Relaxed structures from a DFT study of one NO molecule in organosilicate glass (SiCOH) with CH2 as a quarter of its bridges (modelled as Si32C16O48H32)

They can include metastable forms, forms that only their symmetry keeps from distorting, and reference structures, such as a clean host or a free molecule. Many lattices were held, and may come from another functional. Learned potentials proposed many of the starting structures, and made any amorphous part.

A cell of the film with one added NO (16 C, 32 H, 1 N, 49 O and 32 Si atoms, net moment 1 μB), relaxed in r2SCAN+rVV10:
130
Lattice="12.4767 0.0585 -0.1955 0.0595 11.8126 0.023 -0.1961 0.0232 11.8297" pbc="T T T"
Si 1.932 10.901 0.06
H 2.261 3.834 0.169
C 2.314 2.771 0.433
C 10.285 0.258 0.511
H 7.676 8.529 0.511
H 1.274 2.456 0.61
O 0.468 11.222 0.616
Si 6.725 6.268 0.69
H 10.158 1.315 0.781
H 9.385 11.581 0.751
H 8.907 7.346 0.935
H 7.446 3.917 0.965
H 2.461 5.874 1.015
O 5.186 6.742 1.097
C 7.877 7.664 1.159
O 2.93 10.725 1.319
O 5.331 11.773 1.257
Si 11.731 11.305 1.491
C 7.17 4.727 1.652
O 4.733 3.258 1.903
O 11.387 9.752 1.91
Si 3.218 2.682 2.049
H 11.951 5.045 2.022
C 2.516 6.244 2.046
H 1.949 7.187 2.064
Si 4.019 11.539 2.189
H 8.044 4.922 2.288
Si 4.284 6.631 2.462
O 3.317 1.148 2.607
Si 5.812 4.153 2.744
Si 7.856 8.262 2.912
C 12.219 0.454 2.963
H 0.816 0.6 3.036
H 11.722 1.433 2.965
C 12.347 4.964 3.043
O 2.376 3.562 3.123
O 6.636 9.307 3.177
Si 1.741 5.073 3.262
O 4.982 5.434 3.344
O 4.336 8.006 3.327
O 9.253 9.004 3.262
Si 10.864 9.077 3.294
H 12.138 3.934 3.375
O 11.52 7.612 3.484
O 4.406 10.664 3.475
Si 5.164 9.284 3.859
O 6.434 3.282 3.955
O 7.649 7.054 3.994
H 9.033 1.962 4.086
Si 11.457 6.13 4.185
O 9.866 5.73 4.353
O 11.312 10.027 4.515
H 9.778 3.453 4.638
O 2.164 5.655 4.724
Si 12.029 11.49 4.657
C 9.111 2.642 4.95
Si 8.547 6.306 5.129
Si 7.405 3.324 5.261
O 10.973 0.63 5.489
O 5.242 9.242 5.479
H 1.567 10.213 5.515
H 1.778 0.146 5.633
C 1.105 11.159 5.822
C 7.516 5.025 5.949
C 12.2 6.089 5.893
H 6.503 5.442 6.029
Si 9.862 1.524 6.227
Si 1.519 5.555 6.217
O 6.652 2.351 6.342
H 12.085 7.101 6.307
O 9.067 7.336 6.285
O 6.226 11.558 6.302
H 1.351 3.074 6.404
H 11.576 5.434 6.518
H 2.972 3.707 6.651
Si 6.033 9.993 6.668
O 8.618 0.609 6.759
O 7.495 9.33 6.844
C 1.914 3.866 6.916
Si 7.036 0.924 6.967
H 7.899 4.925 6.976
O 2.284 6.659 7.14
H 5.008 6.92 7.285
O 10.603 2.218 7.519
Si 8.454 8.212 7.509
O 11.641 10.496 7.597
Si 0.636 11.142 7.592
O 0.45 0.885 8.039
H 5.058 5.315 7.995
O 5.205 9.862 8.065
C 4.877 6.375 8.235
O 9.677 8.872 8.316
Si 11.858 1.951 8.529
O 7.577 7.279 8.507
O 1.671 10.312 8.532
O 6.71 0.989 8.557
Si 3.065 6.604 8.579
H -0.099 7.487 8.591
Si 1.711 3.708 8.748
Si 11.065 9.545 8.793
O 0.125 3.311 9.022
O 2.82 8.053 9.276
O 2.602 2.499 9.404
Si 6.22 6.95 9.387
C -0.106 8.24 9.39
Si 1.566 9.039 9.546
C 2.22 5.288 9.607
Si 5.729 9.851 9.606
O 7.263 10.439 9.616
O 9.006 0.595 9.74
Si 7.467 0.227 9.767
O 11.418 1.316 9.959
H 1.322 5.773 10.019
H 12.131 7.777 10.13
O 5.761 8.34 10.138
O 10.822 10.494 10.098
Si 10.373 0.197 10.521
H 2.861 5.048 10.465
H 7.633 5.371 10.578
O 4.888 10.816 10.607
H 5.96 4.873 10.655
N 11.093 4.93 10.661
C 6.614 5.756 10.73
O 2.099 0.335 10.9
Si 2.783 1.804 10.852
O 4.38 1.58 11.064
O 1.731 9.549 11.074
O 6.808 0.658 11.189
O 10.78 4.105 11.424
Si 5.257 0.302 11.493

A cell of the film with one added NO (16 C, 32 H, 1 N, 49 O and 32 Si atoms, net moment 1 μB), relaxed in r2SCAN+rVV10:
130
Lattice="12.4767 0.0585 -0.1955 0.0595 11.8126 0.023 -0.1961 0.0232 11.8297" pbc="T T T"
Si 1.941 10.907 0.057
H 2.283 3.841 0.167
C 2.325 2.777 0.43
C 10.284 0.241 0.509
H 7.676 8.537 0.504
H 1.282 2.473 0.605
O 0.478 11.229 0.615
Si 6.731 6.274 0.687
H 9.396 11.536 0.737
H 10.128 1.291 0.787
H 8.912 7.355 0.923
H 7.459 3.924 0.965
H 2.473 5.875 1.014
O 5.194 6.749 1.099
C 7.882 7.671 1.151
O 2.941 10.732 1.314
O 5.341 11.781 1.257
Si 11.74 11.306 1.488
C 7.18 4.734 1.651
O 4.741 3.264 1.901
O 11.407 9.751 1.91
Si 3.227 2.686 2.047
H 11.963 5.065 2.017
C 2.525 6.248 2.044
H 1.958 7.19 2.059
Si 4.029 11.544 2.188
H 8.05 4.933 2.29
Si 4.292 6.635 2.463
O 3.327 1.153 2.607
Si 5.82 4.158 2.742
Si 7.864 8.266 2.905
C 12.219 0.463 2.958
H 0.814 0.618 3.032
H 11.713 1.438 2.957
C 12.354 4.972 3.039
O 2.384 3.566 3.121
O 6.643 9.308 3.176
Si 1.75 5.077 3.26
O 4.99 5.438 3.344
O 4.342 8.01 3.33
O 9.262 9.008 3.25
Si 10.873 9.082 3.292
H 12.141 3.939 3.36
O 11.526 7.617 3.49
O 4.415 10.667 3.473
Si 5.172 9.288 3.859
O 6.441 3.285 3.953
O 7.662 7.056 3.985
H 9.038 1.966 4.087
Si 11.465 6.134 4.187
O 9.876 5.731 4.359
O 11.311 10.038 4.512
H 9.784 3.457 4.637
O 2.173 5.659 4.721
Si 12.032 11.499 4.654
C 9.117 2.648 4.95
Si 8.554 6.31 5.127
Si 7.41 3.329 5.26
O 10.983 0.641 5.49
O 5.25 9.245 5.479
H 1.577 10.226 5.506
H 1.78 0.159 5.629
C 1.11 11.169 5.817
C 7.519 5.032 5.945
C 12.212 6.098 5.892
H 6.505 5.448 6.02
Si 9.867 1.531 6.228
Si 1.528 5.559 6.215
O 6.658 2.356 6.343
H 12.107 7.116 6.296
O 9.07 7.343 6.283
O 6.231 11.562 6.298
H 1.355 3.079 6.4
H 11.585 5.455 6.526
H 2.978 3.707 6.646
Si 6.039 9.998 6.669
O 8.624 0.613 6.755
O 7.501 9.337 6.85
C 1.921 3.869 6.913
Si 7.041 0.928 6.965
H 7.897 4.934 6.974
O 2.294 6.662 7.138
H 5.014 6.924 7.282
O 10.605 2.222 7.523
Si 8.458 8.216 7.511
O 11.649 10.484 7.581
Si 0.64 11.141 7.586
O 0.445 0.879 8.046
H 5.065 5.319 7.992
O 5.211 9.871 8.066
C 4.883 6.378 8.232
O 9.683 8.871 8.319
Si 11.862 1.958 8.531
O 7.583 7.28 8.508
O 1.676 10.31 8.525
O 6.716 0.988 8.555
Si 3.072 6.606 8.577
H -0.092 7.484 8.596
Si 1.715 3.711 8.745
Si 11.073 9.546 8.786
O 0.131 3.316 9.017
O 2.826 8.055 9.276
O 2.609 2.503 9.401
Si 6.224 6.953 9.385
C -0.1 8.24 9.392
Si 1.573 9.041 9.544
C 2.226 5.291 9.604
Si 5.735 9.855 9.608
O 7.27 10.44 9.622
O 9.013 0.599 9.737
Si 7.473 0.229 9.766
O 11.417 1.334 9.967
H 1.329 5.779 10.015
H 12.135 7.785 10.135
O 5.764 8.343 10.136
O 10.84 10.505 10.085
Si 10.379 0.202 10.52
H 2.866 5.05 10.462
H 7.631 5.368 10.575
O 4.895 10.82 10.61
H 5.955 4.879 10.655
C 6.614 5.758 10.728
Si 2.791 1.809 10.849
O 10.414 4.666 10.793
O 2.105 0.341 10.895
O 4.387 1.585 11.061
O 1.738 9.555 11.07
O 6.815 0.665 11.187
Si 5.265 0.308 11.492
N 10.653 3.82 11.559

A cell of the film with one added NO (16 C, 32 H, 1 N, 49 O and 32 Si atoms, net moment 1 μB), relaxed in r2SCAN+rVV10:
130
Lattice="12.4767 0.0585 -0.1955 0.0595 11.8126 0.023 -0.1961 0.0232 11.8297" pbc="T T T"
Si 1.95 10.897 0.058
H 2.321 3.846 0.163
C 2.345 2.782 0.428
C 10.292 0.221 0.495
H 7.66 8.534 0.498
H 1.296 2.491 0.593
O 0.493 11.207 0.636
Si 6.716 6.269 0.671
H 9.415 11.496 0.713
H 10.112 1.264 0.786
H 7.426 3.915 0.934
H 8.899 7.351 0.902
H 2.465 5.881 1.015
O 5.183 6.744 1.096
C 7.87 7.663 1.136
O 2.964 10.71 1.303
O 5.354 11.781 1.263
Si 11.74 11.296 1.493
C 7.169 4.726 1.626
O 4.751 3.241 1.927
O 11.4 9.746 1.926
H 11.955 5.091 2.003
C 2.52 6.244 2.048
Si 3.229 2.677 2.052
H 1.956 7.187 2.073
H 8.056 4.917 2.245
Si 4.036 11.535 2.185
Si 4.289 6.628 2.465
O 3.318 1.138 2.6
Si 5.83 4.155 2.744
Si 7.853 8.245 2.893
C 12.2 0.47 2.958
H 0.79 0.651 3.035
H 11.668 1.431 2.953
C 12.343 4.979 3.024
O 2.375 3.557 3.117
N 8.31 11.829 3.069
O 6.638 9.295 3.166
H 12.115 3.946 3.334
Si 1.741 5.069 3.257
O 4.99 5.43 3.342
O 4.34 8 3.337
O 9.259 8.963 3.257
Si 10.867 9.081 3.309
O 11.557 7.635 3.534
O 4.416 10.66 3.473
O 7.315 0.376 3.638
Si 5.17 9.28 3.858
O 6.487 3.302 3.95
O 7.628 7.041 3.975
H 9.215 2.167 4.076
Si 11.463 6.134 4.188
O 9.863 5.765 4.334
O 11.264 10.063 4.522
O 2.161 5.646 4.721
Si 12.016 11.509 4.653
H 9.827 3.6 4.869
C 9.174 2.735 5.016
Si 8.541 6.324 5.118
Si 7.432 3.35 5.275
O 10.992 0.666 5.499
O 5.256 9.251 5.479
H 1.547 10.205 5.495
H 1.781 0.134 5.604
C 1.099 11.158 5.803
C 12.191 6.021 5.898
C 7.514 5.053 5.957
H 6.5 5.469 6.025
Si 9.878 1.547 6.248
Si 1.522 5.535 6.216
O 6.669 2.368 6.342
O 9.062 7.367 6.263
O 6.221 11.576 6.31
H 1.396 3.054 6.403
H 12.024 6.997 6.375
H 11.586 5.301 6.469
O 8.627 0.616 6.738
H 3.008 3.709 6.656
Si 6.035 10.01 6.671
O 7.503 9.359 6.849
C 1.947 3.855 6.916
Si 7.048 0.938 6.963
H 7.892 4.965 6.986
O 2.268 6.655 7.136
H 5.008 6.945 7.261
Si 8.456 8.23 7.501
O 10.608 2.212 7.558
O 11.651 10.494 7.582
Si 0.643 11.144 7.577
O 0.461 0.884 8.035
H 5.067 5.333 7.957
O 5.206 9.874 8.066
C 4.88 6.389 8.206
O 9.687 8.873 8.309
Si 11.881 1.952 8.544
O 7.58 7.291 8.494
O 1.682 10.312 8.513
O 6.735 0.997 8.556
Si 3.07 6.605 8.564
H -0.074 7.483 8.574
Si 1.736 3.7 8.747
Si 11.08 9.541 8.777
O 0.153 3.309 9.024
O 2.83 8.055 9.262
O 2.63 2.493 9.402
Si 6.218 6.958 9.367
C -0.091 8.236 9.372
Si 1.578 9.043 9.531
C 2.248 5.284 9.601
Si 5.737 9.857 9.605
O 7.272 10.44 9.612
O 9.031 0.582 9.728
Si 7.488 0.227 9.762
O 11.449 1.305 9.973
H 1.355 5.764 10.027
H 12.145 7.777 10.114
O 5.763 8.343 10.128
O 10.851 10.484 10.088
H 2.903 5.047 10.449
Si 10.397 0.185 10.513
H 5.931 4.882 10.631
H 7.61 5.358 10.562
O 4.904 10.819 10.614
C 6.596 5.757 10.709
O 2.112 0.34 10.908
Si 2.807 1.805 10.853
O 4.403 1.581 11.066
O 1.74 9.554 11.057
O 6.832 0.657 11.188
Si 5.281 0.305 11.496

A cell of the film with one added NO (16 C, 32 H, 1 N, 49 O and 32 Si atoms, net moment 1 μB), relaxed in r2SCAN+rVV10:
130
Lattice="12.4767 0.0585 -0.1955 0.0595 11.8126 0.023 -0.1961 0.0232 11.8297" pbc="T T T"
Si 1.949 10.9 0.056
H 2.322 3.843 0.165
C 2.347 2.779 0.429
C 10.287 0.212 0.502
H 7.641 8.536 0.487
H 1.299 2.487 0.594
O 0.492 11.218 0.63
Si 6.714 6.267 0.665
H 9.411 11.484 0.72
H 10.103 1.255 0.792
H 7.431 3.916 0.929
H 8.891 7.363 0.885
H 2.464 5.885 1.019
O 5.179 6.736 1.091
C 7.861 7.668 1.125
O 2.961 10.712 1.302
O 5.352 11.778 1.26
Si 11.744 11.295 1.492
C 7.172 4.726 1.621
O 4.754 3.237 1.927
O 11.418 9.741 1.923
H 11.956 5.084 2.004
Si 3.232 2.675 2.053
C 2.522 6.245 2.054
H 1.959 7.189 2.083
H 8.058 4.919 2.24
Si 4.035 11.533 2.184
Si 4.292 6.624 2.465
O 3.319 1.137 2.603
Si 5.836 4.152 2.741
Si 7.854 8.251 2.882
C 12.203 0.469 2.958
H 0.793 0.644 3.038
H 11.675 1.432 2.952
C 12.344 4.975 3.026
O 8.296 0.062 3.079
O 2.378 3.557 3.118
O 9.266 8.959 3.235
O 6.645 9.306 3.162
H 12.116 3.944 3.338
Si 1.742 5.067 3.259
O 4.995 5.426 3.341
O 4.354 7.996 3.335
Si 10.873 9.078 3.303
O 11.563 7.634 3.535
O 4.412 10.655 3.471
N 7.343 0.398 3.661
O 6.498 3.297 3.943
Si 5.176 9.281 3.855
O 7.628 7.048 3.966
H 9.249 2.212 4.076
Si 11.462 6.133 4.187
O 9.86 5.77 4.329
O 11.259 10.063 4.517
O 2.159 5.643 4.725
Si 12.014 11.507 4.654
H 9.834 3.626 4.918
C 9.186 2.752 5.03
Si 8.537 6.33 5.111
Si 7.436 3.353 5.274
O 10.987 0.665 5.497
O 5.262 9.252 5.475
H 1.543 10.202 5.497
H 1.777 0.131 5.606
C 1.095 11.154 5.805
C 7.505 5.061 5.947
C 12.186 6.018 5.899
H 6.489 5.475 6.003
Si 1.517 5.532 6.219
Si 9.878 1.547 6.251
O 6.672 2.376 6.346
O 9.057 7.371 6.258
O 6.219 11.579 6.309
H 1.388 3.052 6.407
H 12.018 6.993 6.376
H 11.582 5.296 6.468
O 8.625 0.618 6.737
H 3.001 3.705 6.658
Si 6.036 10.012 6.67
C 1.94 3.853 6.918
O 7.504 9.366 6.85
Si 7.047 0.942 6.961
H 7.874 4.98 6.98
O 2.262 6.653 7.139
H 5.001 6.944 7.258
Si 8.454 8.231 7.498
O 10.609 2.205 7.565
O 11.647 10.491 7.585
Si 0.641 11.14 7.579
O 0.461 0.879 8.041
H 5.063 5.332 7.952
O 5.204 9.875 8.063
C 4.876 6.387 8.203
O 9.686 8.868 8.31
O 7.575 7.291 8.488
O 1.68 10.306 8.512
O 6.736 0.997 8.555
Si 11.881 1.945 8.552
Si 3.067 6.603 8.565
H -0.076 7.479 8.576
Si 1.733 3.698 8.75
Si 11.078 9.537 8.78
O 0.152 3.302 9.032
O 2.828 8.052 9.266
O 2.632 2.493 9.402
Si 6.215 6.956 9.362
C -0.093 8.232 9.374
Si 1.575 9.039 9.533
C 2.245 5.282 9.603
Si 5.734 9.855 9.603
O 7.27 10.437 9.611
O 9.031 0.577 9.73
Si 7.487 0.224 9.761
O 11.448 1.297 9.979
H 1.351 5.763 10.028
H 12.143 7.773 10.116
O 5.759 8.341 10.124
O 10.847 10.476 10.093
Si 10.394 0.178 10.519
H 2.899 5.046 10.452
H 5.931 4.879 10.625
H 7.609 5.358 10.556
O 4.902 10.817 10.612
C 6.594 5.755 10.703
O 2.116 0.339 10.903
Si 2.809 1.804 10.852
O 4.405 1.582 11.065
O 1.736 9.554 11.058
O 6.832 0.653 11.187
Si 5.28 0.303 11.494

A cell of the film with one added NO (16 C, 32 H, 1 N, 49 O and 32 Si atoms, net moment 1 μB), relaxed in r2SCAN+rVV10:
130
Lattice="12.4767 0.0585 -0.1955 0.0595 11.8126 0.023 -0.1961 0.0232 11.8297" pbc="T T T"
Si 1.957 10.904 0.053
H 2.289 3.84 0.157
C 2.335 2.777 0.422
C 10.305 0.245 0.504
H 7.65 8.552 0.508
H 1.292 2.466 0.59
O 0.499 11.229 0.621
Si 6.713 6.288 0.699
H 9.41 11.561 0.746
H 10.17 1.302 0.767
H 8.892 7.372 0.917
H 7.451 3.941 0.971
H 2.466 5.896 1.021
O 5.176 6.755 1.109
C 7.863 7.687 1.154
O 2.963 10.723 1.305
O 5.356 11.788 1.266
Si 11.756 11.306 1.489
C 7.169 4.748 1.659
O 4.74 3.267 1.911
O 11.417 9.752 1.912
Si 3.226 2.688 2.044
H 11.946 5.063 2.02
C 2.515 6.257 2.056
H 1.947 7.198 2.081
Si 4.037 11.546 2.187
H 8.042 4.95 2.294
Si 4.282 6.641 2.478
O 3.323 1.152 2.598
Si 5.816 4.163 2.754
Si 7.859 8.281 2.906
C 12.229 0.464 2.96
H 0.823 0.622 3.039
H 11.72 1.437 2.959
C 12.343 4.971 3.04
O 2.373 3.565 3.112
O 9.263 9.016 3.242
O 6.642 9.325 3.183
Si 1.739 5.075 3.26
O 4.343 8.016 3.343
Si 10.874 9.085 3.292
H 12.13 3.941 3.367
O 4.981 5.441 3.356
O 11.527 7.621 3.498
O 4.412 10.675 3.479
Si 5.171 9.297 3.866
O 6.443 3.287 3.96
O 7.657 7.073 3.987
H 9.048 1.991 4.094
Si 11.458 6.135 4.189
O 9.867 5.741 4.357
O 11.305 10.043 4.513
H 9.787 3.479 4.66
O 2.164 5.651 4.723
Si 12.035 11.498 4.653
C 9.122 2.664 4.965
Si 8.545 6.321 5.127
Si 7.41 3.34 5.271
O 10.987 0.645 5.486
O 5.251 9.257 5.486
H 1.563 10.201 5.496
H 1.794 0.13 5.621
C 1.113 11.151 5.81
C 7.501 5.049 5.94
C 12.203 6.081 5.897
H 6.483 5.462 5.986
Si 9.875 1.535 6.23
Si 1.524 5.55 6.218
H 12.084 7.089 6.319
O 9.065 7.35 6.285
O 6.237 11.575 6.298
O 6.663 2.367 6.358
H 1.368 3.068 6.402
H 11.579 5.419 6.515
H 2.986 3.709 6.644
Si 6.043 10.012 6.672
O 8.631 0.621 6.76
C 1.928 3.862 6.914
O 7.506 9.352 6.853
Si 7.049 0.936 6.973
H 7.858 4.965 6.976
O 2.29 6.654 7.14
H 5.022 6.908 7.282
O 10.63 2.212 7.525
Si 8.458 8.225 7.512
O 11.658 10.488 7.593
Si 0.653 11.13 7.582
O 0.476 0.873 8.032
H 5.074 5.307 7.999
O 5.211 9.886 8.068
C 4.887 6.366 8.233
O 9.69 8.871 8.317
Si 11.891 1.938 8.531
O 7.576 7.297 8.509
O 1.69 10.298 8.518
O 6.725 0.973 8.563
Si 3.076 6.597 8.576
H -0.072 7.474 8.583
Si 1.731 3.7 8.746
Si 11.085 9.534 8.787
O 0.15 3.298 9.025
N 8.789 3.602 9.058
O 2.836 8.045 9.277
O 2.635 2.497 9.396
Si 6.219 6.959 9.387
C -0.087 8.227 9.381
Si 1.583 9.032 9.541
C 2.236 5.282 9.605
Si 5.731 9.858 9.611
O 7.271 10.424 9.629
O 9.031 0.554 9.727
Si 7.487 0.211 9.768
O 11.441 1.294 9.953
H 1.338 5.766 10.018
O 9.312 3.627 10.1
H 12.148 7.768 10.123
O 5.743 8.344 10.133
O 10.86 10.472 10.103
Si 10.398 0.175 10.517
H 2.88 5.045 10.461
H 6.055 4.852 10.644
H 7.684 5.491 10.624
O 4.902 10.826 10.617
C 6.632 5.784 10.739
Si 2.811 1.808 10.847
O 2.126 0.338 10.894
O 4.408 1.59 11.068
O 1.743 9.553 11.064
O 6.836 0.657 11.191
Si 5.283 0.311 11.499

A cell of the film with one added NO (16 C, 32 H, 1 N, 49 O and 32 Si atoms, net moment 1 μB), relaxed in r2SCAN+rVV10:
130
Lattice="12.4767 0.0585 -0.1955 0.0595 11.8126 0.023 -0.1961 0.0232 11.8297" pbc="T T T"
Si 1.964 10.9 0.057
H 2.291 3.84 0.159
C 2.336 2.777 0.425
C 10.317 0.252 0.513
H 7.65 8.556 0.508
H 1.293 2.467 0.593
O 0.501 11.216 0.617
Si 6.713 6.292 0.704
H 10.196 1.31 0.779
H 9.416 11.58 0.758
H 8.893 7.378 0.913
H 7.455 3.949 0.974
H 2.472 5.899 1.026
O 5.179 6.763 1.121
C 7.866 7.692 1.153
O 2.965 10.723 1.315
O 5.359 11.785 1.273
Si 11.764 11.3 1.492
C 7.171 4.752 1.665
O 4.742 3.27 1.909
O 11.419 9.748 1.915
Si 3.228 2.688 2.047
H 11.951 5.062 2.02
C 2.518 6.258 2.062
H 1.95 7.199 2.087
Si 4.04 11.546 2.195
H 8.044 4.954 2.3
Si 4.285 6.642 2.488
O 3.328 1.154 2.603
Si 5.818 4.163 2.755
Si 7.862 8.285 2.905
C 12.249 0.453 2.962
H 0.846 0.596 3.041
H 11.753 1.433 2.959
C 12.346 4.969 3.04
O 2.376 3.565 3.116
O 9.267 9.017 3.247
O 6.643 9.327 3.185
Si 1.742 5.075 3.263
Si 10.877 9.083 3.296
H 12.134 3.938 3.366
O 4.983 5.439 3.362
O 4.344 8.016 3.356
O 11.529 7.618 3.503
O 4.415 10.676 3.487
Si 5.174 9.298 3.873
O 6.444 3.28 3.957
O 7.659 7.075 3.985
H 9.051 1.986 4.093
Si 11.46 6.13 4.191
O 9.868 5.738 4.355
O 11.313 10.038 4.517
H 9.789 3.476 4.653
O 2.166 5.65 4.727
Si 12.044 11.494 4.656
C 9.126 2.662 4.962
Si 8.545 6.319 5.122
Si 7.413 3.335 5.267
O 10.989 0.642 5.477
O 5.257 9.258 5.493
H 1.566 10.197 5.513
H 1.8 0.126 5.626
C 1.117 11.149 5.82
C 7.492 5.048 5.927
C 12.203 6.066 5.9
H 6.473 5.459 5.955
Si 9.886 1.536 6.229
Si 1.527 5.546 6.222
H 12.07 7.066 6.337
O 9.067 7.34 6.287
O 6.251 11.571 6.307
O 6.668 2.363 6.356
H 1.378 3.064 6.408
H 11.585 5.387 6.506
H 2.995 3.709 6.65
Si 6.049 10.009 6.681
O 8.642 0.624 6.766
C 1.936 3.861 6.918
O 7.506 9.338 6.865
Si 7.06 0.936 6.976
H 7.831 4.977 6.969
O 2.29 6.653 7.142
H 5.031 6.922 7.282
O 10.646 2.215 7.514
Si 8.464 8.213 7.518
O 11.66 10.5 7.606
Si 0.657 11.141 7.592
O 0.484 0.884 8.036
H 5.083 5.315 7.99
O 5.216 9.891 8.075
C 4.896 6.373 8.229
O 9.699 8.864 8.314
Si 11.892 1.948 8.534
O 7.594 7.278 8.521
O 1.694 10.306 8.527
O 6.738 0.986 8.568
Si 3.084 6.598 8.575
H -0.067 7.483 8.588
Si 1.738 3.701 8.751
Si 11.086 9.538 8.793
O 8.391 3.611 8.925
O 0.157 3.304 9.033
O 2.841 8.049 9.272
O 2.64 2.496 9.401
Si 6.227 6.954 9.392
C -0.082 8.235 9.388
Si 1.591 9.036 9.544
C 2.249 5.282 9.608
Si 5.741 9.86 9.616
O 7.281 10.433 9.631
O 9.032 0.585 9.748
Si 7.491 0.219 9.777
N 9.193 3.669 9.767
O 11.453 1.286 9.953
H 1.354 5.766 10.026
H 12.155 7.775 10.129
O 5.761 8.346 10.134
O 10.838 10.472 10.108
Si 10.403 0.181 10.524
H 2.898 5.044 10.46
H 7.65 5.434 10.634
O 4.911 10.824 10.625
H 6 4.867 10.661
C 6.613 5.777 10.75
O 2.13 0.336 10.9
Si 2.813 1.807 10.852
O 4.409 1.588 11.075
O 1.76 9.549 11.069
O 6.837 0.661 11.198
Si 5.285 0.311 11.507

A cell of the film with one added NO (16 C, 32 H, 1 N, 49 O and 32 Si atoms, net moment 1 μB), relaxed in r2SCAN+rVV10:
130
Lattice="12.4767 0.0585 -0.1955 0.0595 11.8126 0.023 -0.1961 0.0232 11.8297" pbc="T T T"
Si 1.976 10.898 0.032
H 2.331 3.845 0.136
C 2.361 2.782 0.402
C 10.332 0.255 0.489
H 7.662 8.523 0.468
H 1.314 2.483 0.563
Si 6.724 6.258 0.649
O 0.515 11.222 0.591
H 9.431 11.584 0.734
H 10.212 1.314 0.756
H 7.444 3.907 0.921
H 8.905 7.345 0.875
H 2.483 5.88 1.002
O 5.193 6.734 1.075
C 7.874 7.655 1.109
O 5.365 11.778 1.239
O 2.977 10.703 1.287
Si 11.779 11.3 1.467
C 7.182 4.721 1.608
O 4.763 3.239 1.908
O 11.435 9.747 1.882
Si 3.242 2.677 2.029
H 11.974 5.056 1.993
C 2.538 6.241 2.036
H 1.972 7.184 2.063
H 8.067 4.918 2.228
Si 4.049 11.532 2.163
Si 4.307 6.625 2.449
O 3.319 1.134 2.57
Si 5.845 4.149 2.726
C 12.264 0.443 2.942
H 11.773 1.425 2.944
Si 7.867 8.252 2.861
H 0.863 0.582 3.025
C 12.366 4.966 3.015
O 2.389 3.552 3.1
O 6.657 9.306 3.136
Si 1.76 5.066 3.244
O 9.273 8.984 3.186
H 12.147 3.938 3.345
O 5.011 5.428 3.327
O 4.365 8.002 3.314
Si 10.879 9.077 3.255
O 11.552 7.622 3.471
O 4.432 10.666 3.457
Si 5.193 9.285 3.834
O 6.505 3.29 3.926
O 7.666 7.054 3.958
H 9.102 1.978 4.068
Si 11.477 6.134 4.157
O 9.885 5.738 4.308
O 11.269 10.045 4.481
H 9.838 3.469 4.628
Si 12.048 11.474 4.63
O 2.178 5.65 4.706
C 9.174 2.656 4.935
Si 8.57 6.311 5.092
Si 7.465 3.329 5.238
N 4.165 1.849 5.29
O 11.041 0.652 5.472
O 5.285 9.25 5.454
H 1.512 10.094 5.516
H 1.885 11.82 5.59
C 1.109 11.077 5.791
C 7.55 5.03 5.924
C 12.208 6.084 5.868
H 6.53 5.433 5.995
O 3.686 1.243 6.164
Si 9.927 1.539 6.211
Si 1.529 5.563 6.2
O 9.099 7.337 6.249
O 6.718 2.345 6.318
H 12.076 7.09 6.292
O 6.311 11.554 6.265
H 1.416 3.077 6.384
H 11.588 5.414 6.481
H 3.007 3.769 6.641
Si 6.08 9.998 6.643
O 8.691 0.612 6.741
O 7.53 9.317 6.834
Si 7.11 0.918 6.944
C 1.944 3.887 6.905
H 7.93 4.945 6.953
O 2.288 6.676 7.118
H 5.03 6.944 7.233
O 10.658 2.232 7.506
Si 8.49 8.196 7.487
O 11.662 10.5 7.593
Si 0.661 11.132 7.564
H 5.083 5.33 7.925
O 0.496 0.883 7.99
O 5.243 9.892 8.036
C 4.902 6.387 8.176
O 9.716 8.846 8.296
O 6.765 0.982 8.53
Si 11.915 1.945 8.509
Si 3.095 6.611 8.543
O 7.616 7.253 8.48
O 1.7 10.312 8.508
H -0.056 7.481 8.565
Si 1.754 3.711 8.733
Si 11.097 9.532 8.778
O 0.178 3.299 9.02
O 2.861 8.059 9.247
Si 6.241 6.944 9.342
O 2.658 2.503 9.379
C -0.066 8.232 9.366
Si 1.603 9.038 9.519
C 2.269 5.294 9.585
Si 5.767 9.856 9.578
O 7.304 10.435 9.599
Si 7.512 0.222 9.748
O 9.051 0.591 9.724
O 11.476 1.278 9.925
H 1.377 5.78 10.007
H 12.174 7.77 10.107
O 5.792 8.339 10.089
O 10.843 10.466 10.093
H 2.923 5.061 10.435
Si 10.418 0.18 10.5
H 7.602 5.325 10.541
H 5.915 4.88 10.614
O 4.93 10.814 10.589
C 6.595 5.742 10.689
Si 2.832 1.808 10.827
O 2.149 0.337 10.881
O 4.428 1.583 11.042
O 1.767 9.547 11.045
O 6.85 0.656 11.168
Si 5.299 0.302 11.474
